Relaxed structures: amorphous Si86La14 oxynitride with 64% N

A learned potential made each cell by melting and quenching, and DFT then relaxed it at 0 K.

A cell of the glass, with its volume free (La6N38O22Si35), relaxed in r2SCAN+rVV10:
101
Lattice="10.6771 0 0 0 10.6771 0 0 0 10.6771" pbc="T T T"
Si 9.774 7.637 0.307
O 6.22 2.659 0.351
O 0.173 6.39 0.493
O 2.296 1.085 0.637
Si 1.131 2.305 0.586
N 1.187 3.954 0.753
N 3.952 5.118 0.941
N 5.644 7.422 0.913
Si 7.424 3.58 1.008
O 10.316 9.01 1.009
Si 5.27 1.609 1.142
O 8.431 7.169 1.088
Si 4.039 6.909 1.194
N 8.51 2.323 1.683
O 0.319 1.661 1.893
Si 7.059 7.553 1.876
O 6.306 0.779 2.094
Si 4.722 4.234 2.2
N 6.483 4.315 2.233
N 4.268 2.507 2.318
N 3.059 7.349 2.522
La 1.507 9.721 2.517
Si 9.943 2.652 2.741
O 6.875 8.986 2.652
Si 7.62 1.354 2.817
La 1.003 5.778 2.835
N 9.938 4.296 3.086
O 8.569 0.145 3.281
N 7.054 6.758 3.435
N 3.679 10.549 3.466
N 4.643 5.302 3.568
Si 6.412 5.24 3.678
Si 4.003 1.507 3.768
Si 3.812 6.796 3.955
O 7.548 2.331 4.068
O 0.253 7.596 4.141
Si 6.589 8.283 4.15
N 10.258 2.234 4.435
N 4.864 8.091 4.598
Si 10.257 3.953 4.757
Si 3.748 9.465 4.803
Si 8.697 10.23 4.84
N 10.527 10.168 4.79
O 2.158 9.006 4.895
N 5.283 1.7 4.962
N 1.253 4.288 5.084
N 2.876 1.847 5.15
Si 6.558 2.765 5.247
N 6.665 4.484 5.204
O 2.894 6.415 5.226
N 7.516 9.149 5.243
Si 0.557 8.678 5.323
Si 10.432 1.047 5.624
Si 2.482 3.378 5.667
N 9.473 4.907 5.886
N 8.837 0.634 6.207
Si 4.239 1.165 6.231
Si 7.873 5.244 6.28
O 7.176 6.733 6.287
N 4.012 10.158 6.365
O 7.014 2.487 6.749
La 4.775 6.181 6.829
N 3.432 3.958 6.897
N 0.1 8.233 6.903
O 0.636 1.511 6.96
La 0.871 5.814 6.965
Si 7.998 1.453 7.479
La 7.703 8.628 7.62
N 4.749 1.569 7.826
N 3.2 7.818 7.842
N 7.698 4.767 7.906
Si 3.705 9.435 7.933
Si 4.231 3.168 8.192
Si 10.553 1.339 8.442
N 9.133 2.336 8.428
Si 0.025 8.831 8.495
N 7.234 0.452 8.591
N 5.205 9.378 8.794
N 10.173 10.397 8.756
O 2.793 10.612 8.825
Si 8.913 4.033 8.891
N 10.425 4.769 8.933
Si 5.618 0.398 8.968
N 5.019 4.53 8.988
N 6.29 6.905 8.976
Si 6.662 5.246 9.194
Si 2.546 7.342 9.31
O 9.483 7.939 9.36
N 2.268 5.634 9.469
O 1.209 8.243 9.453
N 3.215 2.865 9.573
O 0.557 1.881 9.8
Si 3.194 1.126 9.926
Si 5.912 8.188 10.014
Si 3.53 4.53 10.063
Si 0.74 5.064 10.233
N 7.869 4.467 10.307
O 7.195 9.135 10.403
N 4.757 0.704 10.484
O 3.402 7.754 10.617
La 8.697 0.066 10.675

A cell of the glass, with its volume free (La5N37O20Si34), relaxed in r2SCAN+rVV10:
96
Lattice="10.5519 0 0 0 10.5519 0 0 0 10.5519" pbc="T T T"
N 8.432 0.054 0.138
O 6.418 1.914 0.236
Si 6.758 0.265 0.268
Si 6.914 3.514 0.294
N 4.687 8.074 0.428
N 5.449 4.329 0.645
O 9.903 7.496 0.631
Si 9.753 0.823 0.665
Si 0.905 6.952 0.704
O 2.369 1.089 1.387
O 7.991 3.966 1.436
N 7.392 7.894 1.423
N 1.907 8.071 1.55
Si 3.572 7.544 1.648
N 5.886 10.226 1.636
O 2.103 3.551 1.707
O 0.824 5.664 1.668
Si 5.859 8.508 1.742
N 10.272 1.839 1.808
N 3.531 5.826 1.907
Si 8.901 7.507 2.002
Si 1.326 2.132 2.17
Si 5.001 4.941 2.159
Si 2.106 5.018 2.428
O 6.349 5.685 2.674
Si 7.779 4.863 2.782
O 6.188 1.823 2.993
N 8.917 6.071 3.002
N 4.532 8.135 2.976
Si 1.237 8.489 3.149
Si 5.725 0.281 3.22
N 10.078 8.198 3.262
N 4.664 3.901 3.546
O 1.615 10.015 3.492
N 1.774 2.044 3.758
N 7.665 3.731 4.039
N 4.26 0.305 4.092
Si 6.047 3 4.056
Si 2.562 0.645 4.165
N 2.067 4.974 4.166
O 6.773 10.101 4.181
N 2.049 7.552 4.329
Si 9.423 6.889 4.428
Si 3.829 7.721 4.533
Si 3.682 4.636 4.784
La 8.873 10.063 4.82
N 4.392 6.213 5.164
N 8.429 7.828 5.339
Si 1.519 6.284 5.364
La 0.839 3.111 5.491
N 10.379 5.857 5.555
Si 7.485 4.014 5.709
N 6.152 2.89 5.775
O 6.936 5.52 5.758
Si 4.212 10.369 5.79
N 2.678 0.624 5.89
O 10.542 0.695 5.889
N 3.806 8.718 5.936
N 3.196 3.82 6.156
Si 5.613 6.247 6.388
Si 1.296 0.355 6.81
N 5.443 0.296 6.852
N 8.732 3.866 6.878
Si 7.87 7.808 6.921
N 2.051 6.667 7.04
Si 5.803 1.938 7.123
Si 9.65 5.385 7.218
N 6.252 7.479 7.306
Si 2.7 8.329 7.277
N 8.124 9.459 7.456
O 1.223 1.897 7.586
Si 3.902 4.08 7.631
O 5.115 5.207 7.583
N 1.346 9.394 7.565
N 7.271 1.584 7.947
N 8.894 6.742 7.924
Si 6.793 10.404 7.939
O 4.711 2.693 8.12
N 0.438 4.57 8.109
Si 8.234 2.948 8.361
Si 1.793 5.632 8.47
O 3.724 8.289 8.571
Si 0.623 2.891 8.731
N 2.959 4.518 8.957
La 9.889 8.851 8.957
O 9.648 2.399 9.058
N 7.453 4.056 9.349
La 6.45 6.342 9.455
N 6.032 9.963 9.459
O 1.322 6.703 9.697
Si 4.385 9.317 9.691
N 3.349 0.087 9.789
O 1.512 2.223 9.952
Si 1.951 0.6 10.431
La 3.897 2.709 10.482
O 0.448 10.492 10.463

A cell of the glass, with its volume free (La6N38O22Si35), relaxed in r2SCAN+rVV10:
101
Lattice="10.8455 0 0 0 10.8455 0 0 0 10.8455" pbc="T T T"
N 10.063 8.695 0.007
N 3.182 5.02 0.232
O 9.174 0.07 0.322
Si 2.431 0.802 0.322
N 7.045 7.032 0.331
Si 7.868 5.523 0.444
N 9.704 5.623 0.618
N 3.151 2.33 0.838
Si 4.059 9.017 0.818
N 2.851 7.737 0.914
N 0.863 0.938 0.998
N 9.347 2.792 1.058
N 3.375 10.499 1.075
Si 10.025 1.255 1.221
Si 2.456 3.912 1.3
O 0.864 4.092 1.465
Si 9.625 9.567 1.515
N 7.293 4.636 1.706
O 5.419 8.759 1.725
Si 6.885 7.996 1.866
Si 10.73 5.287 2.039
La 5.083 5.357 2
O 0.582 9.21 2.037
Si 1.634 7.879 2.149
N 8.323 8.797 2.174
O 5.597 2.704 2.312
Si 3.982 2.371 2.448
Si 8.411 3.582 2.365
Si 0.882 10.839 2.443
N 0.7 6.604 2.545
N 9.993 0.199 2.625
N 3.231 3.88 2.844
N 9.635 4.585 3.149
N 6.732 6.968 3.228
O 7.831 2.448 3.319
O 2.484 8.521 3.347
N 4.334 1.314 3.745
N 1.763 0.286 3.803
Si 6.239 2.009 3.757
Si 3.378 -0.001 4.049
N 4.19 6.574 4.057
La 8.86 7.685 4.229
O 6.722 0.537 4.293
Si 5.754 6.826 4.591
Si 3.255 7.892 4.613
Si 10.008 4.477 4.809
O 6.063 3.099 5.027
N 3.966 9.546 4.984
O 0.435 3.554 5.129
La 2.492 4.713 5.063
O 10.573 6.032 5.188
O 0.059 8.628 5.162
O 8.509 9.705 5.221
La 10.644 0.123 5.345
O 8.552 4.195 5.478
Si 7.568 0.115 5.608
N 2.292 7.073 5.735
N 6.268 5.649 5.798
N 5.974 8.059 5.831
Si 6.988 4.103 5.924
Si 0.657 7.316 5.857
N 8.646 1.182 6.313
Si 5.12 9.468 6.26
O 6.304 10.554 6.638
O 8.364 6.899 6.771
Si 6.686 6.92 6.889
O 1.735 10.82 7.152
O 6.866 3.847 7.528
N 0.278 7.113 7.497
N 0.056 2.089 7.717
O 9.865 4.762 7.679
N 4.18 9.394 7.742
N 1.76 4.625 7.804
Si 9.577 6.386 7.771
Si 9.24 1.362 7.861
Si 3.196 0.062 8.032
N 4.249 1.335 7.964
Si 0.289 3.778 8.085
Si 1.595 6.305 8.32
Si 0.788 0.648 8.404
N 6.118 7.266 8.471
N 10.106 10.732 8.569
Si 4.484 8.001 8.747
N 3.177 6.892 8.923
N 8.13 1.867 8.988
Si 7.258 3.303 9.036
La 3.695 3.296 9.122
La 6.121 0.43 9.151
N 8.979 6.943 9.239
N 2.147 0.546 9.457
N 7.696 9.408 9.454
Si 7.424 7.748 9.59
O 5.832 2.938 9.745
O 0.069 3.622 9.742
Si 9.283 9.847 9.794
N 8.125 4.441 9.947
N 0.949 6.487 9.966
O 4.724 8.785 10.167
Si 10.243 7.035 10.422
Si 9.614 3.924 10.626
Si 2.566 6.522 10.575

A cell of the glass, with its volume free (La5N39O21Si36), relaxed in r2SCAN+rVV10:
101
Lattice="10.8018 0 0 0 10.8018 0 0 0 10.8018" pbc="T T T"
Si 4.316 1.291 0.044
Si 9.64 2.127 0.12
Si 5.927 5.986 0.114
N 9.884 8.948 0.177
O 2.154 9.908 0.232
N 5.986 1.933 0.26
N 8.713 0.73 0.392
N 2.287 4.849 0.452
N 6.889 9.559 0.456
Si 0.298 7.716 0.559
Si 8.586 9.875 0.874
N 9.61 3.524 1.214
N 6.326 4.664 1.268
Si 9.345 5.274 1.296
N 10.79 6.145 1.272
N 6.517 7.053 1.298
O 3.481 1.27 1.405
N 1.828 7.7 1.4
Si 6.223 2.995 1.67
Si 1.696 5.954 1.652
Si 6.055 8.618 1.654
Si 2.697 9.198 1.651
N 4.405 9.17 1.802
La 2.034 2.804 2.099
O 8.797 9.615 2.426
Si 6.775 5.863 2.495
O 4.877 3.052 2.637
O 10.409 1.556 2.686
N 7.531 2.333 2.727
Si 9.241 2.694 2.719
N 8.479 5.596 2.789
N 1.984 5.134 3.088
N 2.187 9.922 3.146
N 6.361 8.863 3.332
Si 4.876 9.795 3.378
N 5.376 0.591 3.603
La 10.471 10.226 3.625
O 5.857 6.238 3.809
Si 4.642 2.117 3.976
O 9.74 3.591 4.011
Si 6.909 1.337 4.079
O 3.075 2.209 4.328
Si 9.285 5.163 4.296
Si 1.568 5.931 4.471
Si 5.725 7.764 4.492
N 1.555 7.646 4.634
Si 2.511 9.03 4.576
N 4.212 8.777 4.665
N 8.154 0.543 4.911
N 10.642 5.961 4.935
N 5.94 2.468 5.049
O 8.192 5.135 5.455
Si 0.166 7.503 5.665
O 2.442 5.391 5.763
N 10.017 8.896 5.756
O 6.532 7.753 5.874
O 1.725 9.958 5.884
Si 9.051 1.474 5.959
N 10.576 0.854 6.207
La 2.201 1.615 6.423
Si 6.295 2.696 6.694
N 8.176 2.66 6.718
Si 0.156 10.041 6.675
Si 8.154 4.414 6.923
La 7.716 9.205 6.875
O 0.862 7.385 7.149
N 6.469 4.331 7.198
Si 3.183 5.326 7.178
O 3.433 3.689 7.267
N 4.554 6.363 7.531
N 5.262 1.887 7.744
N 9.099 5.189 8.064
O 1.077 2.785 8.241
O 10.395 9.786 8.219
Si 5.663 5.255 8.291
Si 1.692 7.352 8.527
N 1.928 0.249 8.574
Si 4.247 2.903 8.577
N 2.287 5.719 8.625
N 8.589 7.894 8.675
N 2.994 8.451 8.732
Si 4.471 7.565 8.823
O 5.722 8.663 8.765
O 7.052 0.189 9.105
Si 8.319 6.285 9.112
Si 1.633 1.71 9.346
Si 9.972 8.585 9.275
N 4.662 4.338 9.399
La 0.157 4.644 9.418
N 6.681 6.029 9.375
Si 2.861 10.001 9.533
N 0.452 7.457 9.646
O 8.523 2.587 9.729
N 3.223 2.24 9.817
Si 5.995 9.908 9.829
N 4.457 10.588 10
Si 3.363 5.318 10.061
Si 7.424 1.394 10.198
N 4.379 6.692 10.368
O 0.457 1.987 10.558
O 8.85 5.765 10.619

A cell of the glass, with its volume free (La6N38O22Si35), relaxed in r2SCAN+rVV10:
101
Lattice="10.7437 0 0 0 10.7437 0 0 0 10.7437" pbc="T T T"
O 9.89 2.238 0.108
La 6.41 4.587 0.091
Si 0.634 1.606 0.326
N 2.62 10.31 0.334
N 4.621 6.158 0.44
Si 9.537 8.185 0.561
O 0.47 5.511 0.685
Si 1.388 6.871 0.691
N 0.466 8.343 0.704
La 3.851 1.831 0.854
N 6.598 8.153 0.935
O 1.681 2.623 1.06
Si 9.704 5.259 1.219
O 9.03 6.758 1.246
Si 1.407 9.728 1.331
N 0.291 0.304 1.432
Si 5.289 7.145 1.576
N 8.963 9.313 1.87
N 6.395 2.88 2.145
N 2.331 6.648 2.059
O 3.987 3.942 2.164
Si 7.274 9.117 2.181
N 4.481 8.405 2.437
Si 9.741 0.127 2.476
N 9.854 4.26 2.5
N 6.478 10.569 2.535
N 6.01 5.872 2.652
N 8.78 1.483 2.8
N 3.964 0.776 2.881
Si 5.408 4.082 2.919
La 1.682 4.463 2.875
N 1.866 9.228 2.937
Si 4.832 10.058 2.934
Si 7.037 1.519 2.996
Si 2.904 7.859 3.029
Si 9.546 2.977 3.465
Si 9.477 8.421 3.493
O 10.293 7.135 3.696
N 7.72 8.151 3.801
O 0.253 2.296 3.992
Si 6.765 6.533 4.025
N 10.126 10.013 4
Si 1.097 9.762 4.374
Si 3.596 0.587 4.562
N 5.486 3.944 4.613
N 4.547 9.87 4.631
N 6.96 1.714 4.74
N 2.689 3.081 4.674
N 3.168 7.42 4.713
N 1.926 0.411 4.891
N 8.866 3.358 4.971
O 7.541 5.475 4.972
Si 1.451 2.059 5.157
N 5.863 7.444 5.225
Si 7.169 3.581 5.258
Si 4.173 3.151 5.428
O 1.038 5.778 5.413
Si 4.426 8.375 5.385
O 1.009 8.621 5.538
Si 7.271 8.435 5.626
Si 1.789 7.171 5.723
N 4.479 1.467 5.794
Si 6.085 0.826 5.88
La 9.321 1.175 5.977
N 6.922 10.017 6.085
La 9.811 5.336 6.454
N 0.716 2.099 6.648
O 4.148 4.084 6.779
N 8.124 7.652 6.865
N 7.039 3.801 6.975
O 4.468 8.694 6.986
La 6.008 5.946 7.197
O 2.311 7.157 7.269
N 6.8 1.171 7.509
Si 7.288 10.297 7.788
O 8.928 10.011 7.864
N 10.529 7.314 8.041
Si 9.189 8.286 8.121
Si 6.618 2.722 8.224
Si 0.947 2.562 8.252
Si 3.861 3.896 8.367
N 10.298 3.543 8.485
Si 1.355 7.662 8.513
Si 4.654 9.307 8.484
O 2.359 3.41 8.591
O 4.081 5.501 8.728
O 1.513 9.292 8.675
O 3.744 10.641 8.701
N 6.345 9.424 8.913
N 5.189 3.13 9.122
N 1.215 1.226 9.439
O 7.741 2.828 9.445
O 6.715 6.621 9.357
O 4.288 8.089 9.436
Si 2.225 10.533 9.448
Si 9.303 3.286 9.772
N 8.689 8.381 9.839
Si 3.736 6.632 9.876
N 2.07 6.849 9.882
Si 6.994 8.119 9.963
O 8.864 4.617 10.682
